Relaxed surfaces of Ba3Zn3P2TeO14 (P321)

Miller indices refer to the conventional cell with roughly a = 8.5 Å, c = 5.3 Å. A slab's termination, or an adsorbate's site, needn't be the most stable one. Unless it was free, the lattice is the bulk crystal's, which may come from another functional.

A (10-10) slab (6 Ba, 28 O, 4 P, 2 Te and 6 Zn atoms), relaxed in r2SCAN+rVV10:
46
Lattice="5.2914 0 0 0 8.4233 0 0 0 30.6964" pbc="T T F"
O 2.177 7.622 7.956
Ba 0.047 6.293 8.589
P 2.53 8.341 9.253
O 1.943 1.34 9.362
O 4.039 8.324 9.497
O 1.198 4.411 10.073
Zn 2.425 2.928 10.33
O 1.806 7.526 10.407
O 4.242 2.899 10.897
O 4.309 5.682 10.904
Te 0.065 4.267 11.65
Zn 2.657 6.253 11.649
Ba 5.265 0.551 11.676
O 1.3 2.808 12.169
O 1.221 5.473 12.617
O 3.432 7.463 13.124
O 4.358 4.193 13.299
Zn 2.679 3.305 13.416
O 3.413 1.427 13.834
O 1.307 0.026 14.153
P 2.835 0.027 14.153
Ba 0.014 6.087 14.887
O 1.875 3.821 15.163
O 3.416 8.033 15.534
Ba 5.278 1.875 15.81
P 2.456 4.238 16.544
O 3.984 4.238 16.544
O 1.878 5.639 16.862
Zn 2.612 7.517 17.28
O 0.933 8.405 17.398
O 1.859 3.251 17.573
O 4.07 1.262 18.079
O 3.991 7.02 18.527
Te 5.226 0.055 19.047
Zn 2.635 2.042 19.047
Ba 0.027 4.763 19.02
O 0.982 1.471 19.792
O 1.049 7.11 19.799
O 3.485 3.314 20.29
Zn 2.866 7.14 20.366
O 4.094 0.2 20.624
O 1.252 4.112 21.199
O 3.348 5.551 21.334
P 2.761 4.13 21.443
Ba 5.244 2.081 22.108
O 3.114 3.41 22.741

A (10-10) slab (9 Ba, 42 O, 6 P, 3 Te and 9 Zn atoms), relaxed in r2SCAN+rVV10 with the first 27 atoms held:
69
Lattice="5.2914 0 0 0 8.4233 0 0 0 37.9913" pbc="T T F"
Ba 0 6.071 14.921
O 1.872 3.787 15.195
O 3.419 7.998 15.502
Ba 0 1.859 15.775
P 2.457 4.212 16.564
O 3.986 4.212 16.564
O 1.872 5.61 16.88
Zn 2.646 7.444 17.299
O 1.092 0.089 17.406
O 1.872 3.238 17.617
O 4.199 1.333 18.124
O 4.199 7.002 18.278
Te 0 0 18.996
Zn 2.646 1.96 18.996
Ba 0 4.705 18.996
O 1.092 7.002 19.714
O 1.092 1.333 19.868
O 3.419 3.238 20.374
O 4.199 0.089 20.586
Zn 2.646 7.444 20.693
O 3.419 5.61 21.111
O 1.306 4.212 21.427
P 2.834 4.212 21.427
Ba 0 1.859 22.216
O 1.872 7.998 22.49
O 3.419 3.787 22.796
Ba 0 6.071 23.07
O 2.148 7.615 7.947
Ba 0.038 6.257 8.596
P 2.511 8.313 9.252
O 1.929 1.313 9.387
O 4.02 8.287 9.493
O 1.184 4.382 10.093
Zn 2.413 2.904 10.349
O 1.786 7.483 10.394
O 4.226 2.875 10.925
O 4.295 5.653 10.913
Ba 5.259 0.521 11.669
Te 0.051 4.245 11.671
Zn 2.64 6.227 11.654
O 1.28 2.785 12.196
O 1.21 5.451 12.636
O 3.424 7.453 13.091
O 4.345 4.181 13.324
Zn 2.671 3.285 13.425
O 3.402 1.411 13.826
O 1.301 -0.001 14.138
P 2.829 0.004 14.134
P 2.462 0.004 23.857
O 3.991 -0.001 23.853
O 1.889 1.411 24.165
Zn 2.621 3.285 24.567
O 0.947 4.181 24.667
O 1.868 7.453 24.9
O 4.082 5.451 25.355
O 4.012 2.785 25.795
Ba 0.032 0.521 26.323
Te 5.24 4.245 26.32
Zn 2.651 6.227 26.338
O 1.066 2.875 27.067
O 0.996 5.653 27.078
Zn 2.878 2.904 27.642
O 3.505 7.483 27.597
O 4.108 4.382 27.898
O 1.271 8.287 28.498
O 3.363 1.313 28.604
P 2.781 8.313 28.739
Ba 5.253 6.257 29.395
O 3.143 7.615 30.044
